Relaxed structures from a DFT study of these cases:
- the reaction C2H3O2* → C2H3O* + O* at a full inhibitor layer of acetic acid (bound by AcOH → C2H3O2* + ½ H2; 6.7 per nm²) on bare Cu(111)
- the reaction C2H3O2* → CH3* + CO2 at a full inhibitor layer of acetic acid (bound by AcOH → C2H3O2* + ½ H2; 6.7 per nm²) on bare Cu(111)

They can include metastable forms and reference structures, such as a clean host or a free molecule. Learned potentials proposed many of the starting structures, and made any amorphous part.

A slab (C19Cu108H30O18), relaxed in r2SCAN+rVV10 with the first 54 atoms held:
175
Lattice="13.0813 0 0 -6.5407 11.3288 0 0 0 27.5" pbc="T T F"
Cu 2.907 0 6
Cu 7.267 0 6
Cu 11.628 0 6
Cu 0.727 1.259 6
Cu 5.087 1.259 6
Cu 9.448 1.259 6
Cu -1.454 2.518 6
Cu 2.907 2.518 6
Cu 7.267 2.518 6
Cu 0.727 3.776 6
Cu 5.087 3.776 6
Cu 9.448 3.776 6
Cu -1.454 5.035 6
Cu 2.907 5.035 6
Cu 7.267 5.035 6
Cu -3.634 6.294 6
Cu 0.727 6.294 6
Cu 5.087 6.294 6
Cu -1.454 7.553 6
Cu 2.907 7.553 6
Cu 7.267 7.553 6
Cu -3.634 8.811 6
Cu 0.727 8.811 6
Cu 5.087 8.811 6
Cu -5.814 10.07 6
Cu -1.453 10.07 6
Cu 2.907 10.07 6
Cu 1.454 0 8.055
Cu 5.814 0 8.055
Cu 10.174 0 8.055
Cu -0.727 1.259 8.055
Cu 3.634 1.259 8.055
Cu 7.994 1.259 8.055
Cu 1.454 2.518 8.055
Cu 5.814 2.518 8.055
Cu 10.174 2.518 8.055
Cu -0.727 3.776 8.055
Cu 3.634 3.776 8.055
Cu 7.994 3.776 8.055
Cu -2.907 5.035 8.055
Cu 1.454 5.035 8.055
Cu 5.814 5.035 8.055
Cu -0.727 6.294 8.055
Cu 3.634 6.294 8.055
Cu 7.994 6.294 8.055
Cu -2.907 7.553 8.055
Cu 1.454 7.553 8.055
Cu 5.814 7.553 8.055
Cu -5.087 8.811 8.055
Cu -0.727 8.811 8.055
Cu 3.634 8.811 8.055
Cu -2.907 10.07 8.055
Cu 1.454 10.07 8.055
Cu 5.814 10.07 8.055
Cu 2.184 8.806 10.048
Cu 6.505 1.237 10.055
Cu 10.899 1.243 10.142
Cu 8.736 2.5 10.077
Cu 2.157 3.735 10.093
Cu 6.53 3.763 10.064
Cu -0.022 5.003 10.126
Cu 4.351 5.012 10.074
Cu 8.695 5.003 10.095
Cu -2.18 6.274 10.077
Cu 2.153 6.29 10.093
Cu 6.516 6.284 10.124
Cu -0.003 7.55 10.075
Cu 4.353 7.542 10.109
Cu 8.699 7.555 10.086
Cu -2.203 8.801 10.138
Cu 6.545 8.797 10.141
Cu -0.022 10.041 10.07
Cu 4.373 10.065 10.121
Cu -2.202 11.313 10.131
Cu 2.197 11.32 10.087
Cu 2.168 1.247 10.163
Cu -0.005 2.489 10.174
Cu 4.339 2.492 10.152
Cu 10.892 3.753 10.153
Cu -4.378 10.049 10.171
Cu 6.545 11.312 10.188
Cu 7.248 2.467 12.001
Cu 2.88 5.057 12.029
Cu 9.442 6.254 12.015
Cu 0.713 11.318 12.016
Cu 5.11 3.76 12.1
Cu 7.232 4.988 12.136
Cu 0.715 6.29 12.117
Cu 4.987 6.285 12.143
Cu -1.417 7.533 12.088
Cu 2.844 7.573 12.126
Cu 0.779 8.837 12.09
Cu 5.078 8.776 12.12
Cu -1.411 10.035 12.144
Cu 2.878 10.039 12.118
Cu 5.114 1.244 12.191
Cu 9.385 1.238 12.157
Cu 11.614 2.506 12.183
Cu 2.935 2.562 12.207
Cu 0.722 3.79 12.171
Cu 9.383 3.762 12.162
Cu -1.527 5.011 12.175
Cu 7.265 7.464 12.159
Cu -3.613 8.736 12.204
Cu 7.26 10.005 12.246
Cu -3.613 11.292 12.155
Cu 5.039 11.316 12.189
Cu 0.753 1.236 12.253
O -0.281 7.025 13.805
C 2.171 8.891 13.783
O 6.037 4.199 13.882
O 8.665 1.478 14.033
O 5.104 8.706 14.046
O -0.932 10.173 14.047
O 11.343 0.17 14.135
O 5.526 1.09 14.136
O 11.565 2.402 14.123
O 3.06 3.165 14.139
O 8.924 3.709 14.092
O 1.083 4.229 14.071
O 4.68 5.96 14.114
O 7.67 6.923 14.059
O -3.466 8.05 14.085
O -3.626 11.296 14.087
O 1.033 1.179 14.222
O -1.672 5.315 14.164
H 2.693 8.012 14.194
H 1.162 8.909 14.211
O 7.09 9.725 14.213
H 2.722 9.762 14.179
C 8.637 2.605 14.622
C 5.39 5.045 14.589
C -0.922 6.219 14.577
C 8.721 7.345 14.63
C 2.009 0.564 14.728
C 11.449 1.293 14.703
C 2.098 3.782 14.676
C 6.064 9.187 14.704
C -0.926 11.279 14.664
H 7.081 2.614 16.012
C 8.171 2.605 16.049
H 9.371 5.915 16.019
C -0.722 6.446 16.044
C 5.515 4.915 16.077
C 8.935 6.918 16.055
C 2.16 0.541 16.225
C 11.426 1.293 16.208
C 2.158 4.053 16.156
C 5.947 9.073 16.2
C -0.755 11.187 16.157
H 6.565 5.043 16.344
H 2.44 5.1 16.298
H 0.346 6.413 16.257
H -1.071 7.451 16.287
H 5.219 3.908 16.374
H 0.257 10.833 16.367
H 3.127 0.976 16.479
H 5.804 8.022 16.456
H 5.053 9.611 16.519
H 10.601 0.675 16.564
H 5.634 0.822 16.638
H 12.352 0.837 16.56
H 8.484 1.698 16.561
H 11.344 2.306 16.596
H 2.894 3.422 16.646
H 8.519 3.491 16.576
H 1.171 3.907 16.593
H -1.25 5.702 16.637
H 4.904 5.654 16.587
H 7.986 6.864 16.585
H -3.46 7.59 16.565
H -1.454 10.449 16.55
H -4.371 10.83 16.556
H 1.367 1.092 16.725
H 6.822 9.47 16.707
